Relaxed structures: amorphous Co65Si20P15

A learned potential made each cell by melting and quenching, and DFT then relaxed it at 0 K.

A cell of the glass, with its volume free (65 Co, 15 P and 20 Si atoms), relaxed in r2SCAN:
100
Lattice="10.305 0 0 0 10.305 0 0 0 10.305" pbc="T T T"
Co 8.21 6.652 0.228
Co 0.399 2.189 0.338
P 3.676 9.759 0.484
Co 1.307 8.405 0.577
P 0.332 0.057 0.686
Co 5.711 8.335 0.698
Co 6.928 2.907 0.834
Co 4.308 2.878 0.919
Co 8.999 8.97 0.859
Co 5.737 0.65 1.038
Si 3.258 4.9 1.118
Co 3.523 7.546 1.145
Co 8.347 0.98 1.321
Co 5.353 5.713 1.518
Co 2.457 1.076 1.635
Si 0.819 4.013 1.706
Co 1.489 6.196 1.656
Si 7.467 4.913 1.819
P 7.11 9.454 1.938
Co 9.106 3.093 2.13
Si 9.945 7.499 2.073
Co 7.41 7.256 2.296
Co 4.299 9.623 2.568
P 4.397 1.595 2.657
Co 9.566 5.448 2.703
Co 0.479 9.693 2.689
Si 0.691 1.705 2.815
Si 5.132 7.5 2.818
Si 2.295 8.464 2.778
Co 2.68 3.293 2.989
Co 5.612 3.618 2.989
P 7.323 2.34 3.083
Co 3.354 6.071 3.225
Co 8.628 8.985 3.49
Co 6.428 0.458 3.591
Co 9.062 1.199 3.866
Si 1.383 5.182 3.889
Co 6.097 5.769 3.941
Co 2.527 0.328 4.163
Co 0.173 3.367 4.2
Co 8.009 4.162 4.17
Si 8.243 6.591 4.225
Co 0.714 7.489 4.183
Si 4.043 4.446 4.528
Co 6.343 8.364 4.509
Co 3.643 8.105 4.582
Co 4.565 2.077 4.758
P 4.719 10.057 4.847
Si 0.141 9.84 4.866
Si 2.329 2.475 5.236
Co 9.946 5.613 5.343
Si 7.912 10.123 5.318
Co 7.328 2.046 5.534
Co 6.044 3.934 5.563
Co 2.356 6.153 5.733
Co 8.721 8.021 5.827
Co 4.901 6.32 5.924
Co 0.327 1.608 6.067
Co 1.959 8.913 6.052
Si 9.128 3.564 6.158
Co 1.13 3.997 6.424
Co 7.641 5.613 6.444
Co 3.565 0.658 6.524
P 6.73 7.604 6.465
Co 3.682 3.913 6.61
Co 4.892 8.719 6.636
Si 0.372 7.328 6.716
Co 9.953 9.697 7.057
Si 8.528 1.306 7.306
Co 5.414 2.264 7.267
Si 3.126 7.483 7.383
P 1.597 0.258 7.478
Co 7.39 9.51 7.46
Si 5.576 4.75 7.6
P 5.351 0.084 7.814
P 2.32 5.149 7.781
Co 2.248 2.324 7.856
Co 7.572 3.455 7.924
Co 9.997 5.365 7.899
Co 10.131 2.809 8.231
Co 9.08 7.808 8.493
Co 1.245 8.522 8.518
P 8.036 5.645 8.624
Co 6.414 7.224 8.552
Co 6.89 1.15 9.106
Co 4.148 8.622 9.053
Co 9.312 0.272 9.237
Co 3.833 4.245 9.182
Co 4.293 1.098 9.342
P 5.608 2.903 9.422
Co 2.578 6.533 9.467
Co 1.962 0.313 9.621
Co 1.31 4.416 9.693
Co 6.324 4.953 9.719
Si 7.368 9.14 9.672
P 8.625 2.342 9.799
P 4.762 6.502 9.836
Si 0.24 6.608 9.901
P 2.507 2.473 10.044
Co 9.158 4.4 10.261

A cell of the glass, with its volume free (65 Co, 15 P and 20 Si atoms), relaxed in r2SCAN:
100
Lattice="10.2957 0 0 0 10.2957 0 0 0 10.2957" pbc="T T T"
P 1.936 1.458 0.029
Co 1.834 5.306 0.048
Co 10.055 1.268 0.083
Co 3.658 2.804 0.23
Si 9.944 4.588 0.347
Co 10.213 7.065 0.285
Si 7.662 1.271 0.522
P 3.9 6.479 0.462
Co 6.303 2.984 0.622
Co 7.421 9.237 0.624
P 9.785 9.247 0.779
P 7.156 4.892 0.927
Co 5.239 0.484 1.074
P 3.216 9.775 1.142
Co 2.244 7.716 1.386
Co 1.305 3.08 1.528
Co 4.866 8.399 1.506
Co 8.791 3.081 1.623
P 7.083 7.354 1.792
Co 1.286 0.276 1.919
Co 5.387 5.944 1.854
Co 8.903 0.36 2.078
Si 4.693 3.7 2.071
Co 2.813 5.32 2.141
Co 8.726 5.665 2.188
Si 0.625 6.383 2.403
Co 3.49 1.601 2.523
Co 9.052 8.154 2.504
Co 6.742 1.554 2.666
P 10.215 1.829 2.808
Co 6.808 4.182 3.025
Si 7.002 9.598 2.956
Si 3.57 7.239 3.193
Co 0.366 4.291 3.417
Si 2.683 3.667 3.532
Co 4.822 10.054 3.519
Co 5.753 7.691 3.642
Co 1.319 8.126 3.831
Si 2.535 10.033 3.787
Co 5.019 2.592 4.068
Co 4.6 5.181 4.118
Co 1.635 1.824 4.184
Si 7.282 6.104 4.278
Co 8.598 0.724 4.392
P 7.465 2.684 4.362
Co 9.596 6.723 4.408
P 9.794 9.131 4.523
Co 2.029 5.844 4.597
Co 7.708 8.468 4.946
Si 9.958 2.631 4.985
Co 8.722 4.425 5.074
Co 6.338 0.849 5.155
Co 3.5 8.262 5.225
Co 3.756 0.837 5.439
Co 3.327 3.445 5.591
Si 5.565 9.072 5.62
Co 6.4 4.217 5.668
Co 1.564 9.63 5.843
Co 5.652 6.727 5.87
Si 0.188 5.572 6.095
P 3.522 6.171 6.147
Co 10.179 0.803 6.191
P 5.217 2.438 6.322
Si 1.704 2.218 6.485
Co 8.023 2.231 6.509
Co 8.162 6.352 6.621
Co 9.538 8.388 6.585
Si 8.01 10.22 6.564
Co 1.679 7.238 6.945
Co 10.108 3.429 7.126
Co 2.013 4.65 7.18
Co 4.609 4.633 7.247
Si 3.238 9.891 7.337
Co 5.367 0.381 7.395
P 8.153 4.324 7.377
Co 4.639 8.156 7.583
Co 7.052 8.492 7.579
Co 3.632 2.283 7.82
P 0.771 9.12 7.843
Si 6.155 6.155 7.954
Co 6.357 3.218 8.131
Co 1.481 0.82 8.22
Si 9.554 1.422 8.194
Co 10.242 5.57 8.439
Co 3.457 6.269 8.576
Co 7.384 0.747 8.665
Si 8.629 7.356 8.75
P 3.258 4.154 8.951
Co 9.213 9.459 8.977
P 1.564 7.204 9.141
Co 1.102 3.217 9.2
Co 8.569 3.05 9.343
Co 7.832 5.411 9.278
Co 3.586 0.385 9.443
Si 5.356 1.668 9.408
Si 5.71 9.419 9.388
Co 3.581 8.332 9.679
Co 5.29 4.892 9.754
Co 6.092 7.253 9.946
Co 1.312 9.291 9.965

A cell of the glass, with its volume free (65 Co, 15 P and 20 Si atoms), relaxed in r2SCAN:
100
Lattice="10.3324 0 0 0 10.3324 0 0 0 10.3324" pbc="T T T"
Si 5.347 2.697 0.096
Co 1.788 4.827 0.135
P 7.822 9.359 0.076
Co 2.698 9.493 0.056
P 8.979 3.496 0.558
Co 5.403 8.763 0.688
Co 0.314 10.159 0.74
Co 3.094 7.15 0.798
Co 9.585 8.071 0.753
Co 0.736 2.44 0.888
Si 4.16 5.091 0.945
Co 3.32 2.969 0.957
P 0.785 6.604 1.119
Co 7.22 2.487 1.262
Si 8.102 6.115 1.435
Co 4.603 0.732 1.54
Si 2.345 0.926 1.458
Co 5.745 6.489 1.774
Co 10.265 4.674 1.895
Si 6.715 0.096 2.108
Co 7.519 8.203 2.101
Si 3.534 9.008 2.137
Co 8.909 1.045 2.194
Si 6.375 4.328 2.281
Co 1.334 8.496 2.27
Si 2.062 3.919 2.467
P 9.568 9.279 2.695
Co 2.027 6.115 2.833
P 0.162 2.698 3.03
Co 9.728 6.911 3.032
Co 0.786 0.663 3.078
Co 4.177 4.518 3.124
Si 4.135 2.301 3.182
Co 8.519 3.371 3.237
Co 5.412 8.778 3.348
Si 4.232 6.74 3.399
Co 7.664 5.729 3.574
Co 3.116 0.322 3.729
Co 7.892 9.692 4.025
P 7.693 1.583 4.123
Co 5.609 0.918 4.183
Co 6.331 3.474 4.331
Co 0.225 4.667 4.312
Co 2.819 8.187 4.264
Co 2.012 2.623 4.393
Si 7.013 7.617 4.56
Si 0.914 6.896 4.705
Co 0.238 9.03 4.658
P 4.458 9.65 5.145
P 1.366 0.632 5.183
Co 9.844 2.106 5.174
P 8.371 4.421 5.163
Co 2.828 5.617 5.166
Si 4.908 4.852 5.322
Co 9.09 6.525 5.497
Co 4.852 7.558 5.614
P 1.502 4.045 5.938
Co 3.513 1.254 5.986
Si 5.358 2.449 6.006
Co 7.895 0.718 6.104
Si 8.685 8.95 6.142
Co 6.759 5.814 6.164
Co 2.416 9.411 6.346
P 2.661 7.292 6.498
Co 7.406 3.194 6.67
Co 0.044 0.046 6.823
Co 3.45 3.613 6.844
Co 9.866 4.172 6.768
Co 0.438 7.804 6.908
Co 1.329 2.173 6.996
Co 5.033 9.905 7.206
Co 4.311 5.911 7.325
Co 1.755 5.518 7.527
Si 9.286 1.936 7.553
Co 8.314 7.297 7.596
Si 5.985 7.582 7.663
P 6.837 1.116 7.861
Si 5.905 4.365 7.987
P 10.045 6.038 8.045
Co 2.87 0.618 8.172
Co 4.926 1.992 8.219
Co 8.065 5.002 8.223
Co 7.226 9.374 8.227
Co 3.652 8.242 8.419
Si 1.403 9.235 8.462
Co 9.504 9.098 8.867
Co 10.208 3.408 9.043
Co 0.745 0.988 9.123
Co 7.522 2.796 9.101
Si 2.269 2.784 9.204
Co 4.06 4.196 9.201
P 3.068 6.166 9.16
Co 1.144 7.186 9.375
P 4.521 10.178 9.418
Co 5.157 6.553 9.645
Co 7.436 7.263 9.816
Co 6.402 0.668 10.034
Co 8.892 1.148 10.128
Co 9.484 5.568 10.109
Co 6.686 4.788 10.31

A cell of the glass, with its volume free (65 Co, 15 P and 20 Si atoms), relaxed in r2SCAN:
100
Lattice="10.2998 0 0 0 10.2998 0 0 0 10.2998" pbc="T T T"
Co 0.997 2.209 0.086
Co 5.018 2.833 0.617
Co 8.759 8.834 0.601
Co 3.051 8.884 0.648
Si 8.657 4.13 0.794
Co 6.884 0.024 0.944
Si 1.902 6.499 0.86
Co 4.254 6.47 0.933
Co 0.684 8.45 0.995
Co 6.555 5.237 1.142
Co 6.545 7.704 1.104
Si 10.284 0.399 1.289
Co 0.378 4.599 1.335
Co 3.024 1.168 1.411
Co 7.169 2.549 1.629
Co 8.883 6.597 1.655
P 4.622 4.564 1.934
P 5.174 1.033 1.955
P 1.773 2.972 2.073
Co 9.828 2.422 2.215
Si 4.557 8.242 2.277
P 1.958 9.744 2.438
Co 2.565 5.019 2.479
Co 8.443 0.378 2.654
Co 2.378 7.552 2.771
P 7.999 8.373 2.757
Si 0.408 6.085 3.016
Co 3.928 2.809 3.073
Co 8.534 4.715 3.146
Co 6.166 9.462 3.165
Co 6.27 6.703 3.26
Co 10.198 8.395 3.252
P 8.104 2.525 3.518
Co 6.161 4.147 3.464
Co 3.899 0.109 3.587
Co 1.698 1.444 3.758
Co 0.674 3.867 3.808
Co 6.1 1.626 3.912
P 3.054 6.128 4.309
Co 4.288 8.103 4.513
Co 8.568 7.067 4.617
Co 1.989 9.185 4.556
Co 9.684 1.875 4.841
Co 8.239 9.611 4.791
Si 0.134 10.137 4.917
P 4.908 3.5 5.057
Si 9.589 5.077 5.125
Si 7.043 5.499 5.161
Si 0.838 7.332 5.158
Co 3.732 1.597 5.336
Si 6.462 7.984 5.254
Co 4.843 5.821 5.435
Co 7.724 3.381 5.455
Co 5.643 10.141 5.464
Si 1.895 2.975 5.581
Co 1.564 5.239 5.722
P 7.652 1.149 5.93
Si 3.401 9.652 6.193
P 9.085 8.299 6.363
Co 1.544 0.89 6.48
Co 5.794 2.069 6.474
Co 2.799 7.282 6.508
Co 10.066 3.537 6.611
Co 3.755 3.809 6.853
Co 0.88 8.808 6.916
Co 9.408 0.31 7.01
Co 9.914 6.275 7.025
Co 5.135 7.977 7.116
Co 7.306 9.472 7.085
Co 6.117 4.609 7.212
Co 7.419 6.89 7.183
P 4.288 5.923 7.53
Si 8.288 4.721 7.556
Co 3.601 1.358 7.799
Co 8.031 2.359 7.824
Si 5.277 10.205 7.791
Co 1.732 3.064 7.992
Si 1.469 5.344 7.951
P 10.26 1.901 8.297
Si 5.247 2.862 8.441
Co 3.111 9.158 8.366
Co 9.216 8.254 8.495
P 1.144 8.198 9.013
P 8.293 10.218 9.05
Co 9.877 4.036 9.092
Co 2.957 6.823 9.08
Co 5.858 6.439 9.161
Co 6.66 8.815 9.221
Co 4.36 4.691 9.422
Co 0.184 10.199 9.351
Co 7.101 4.005 9.491
Si 2.346 0.467 9.641
Si 3.164 2.652 9.726
Co 0.094 6.424 9.73
Si 8.048 6.66 9.717
P 4.687 8.232 9.737
Si 6.712 1.688 9.791
Co 4.743 0.335 9.957
Co 2.003 4.586 9.968
Co 8.87 1.769 10.193
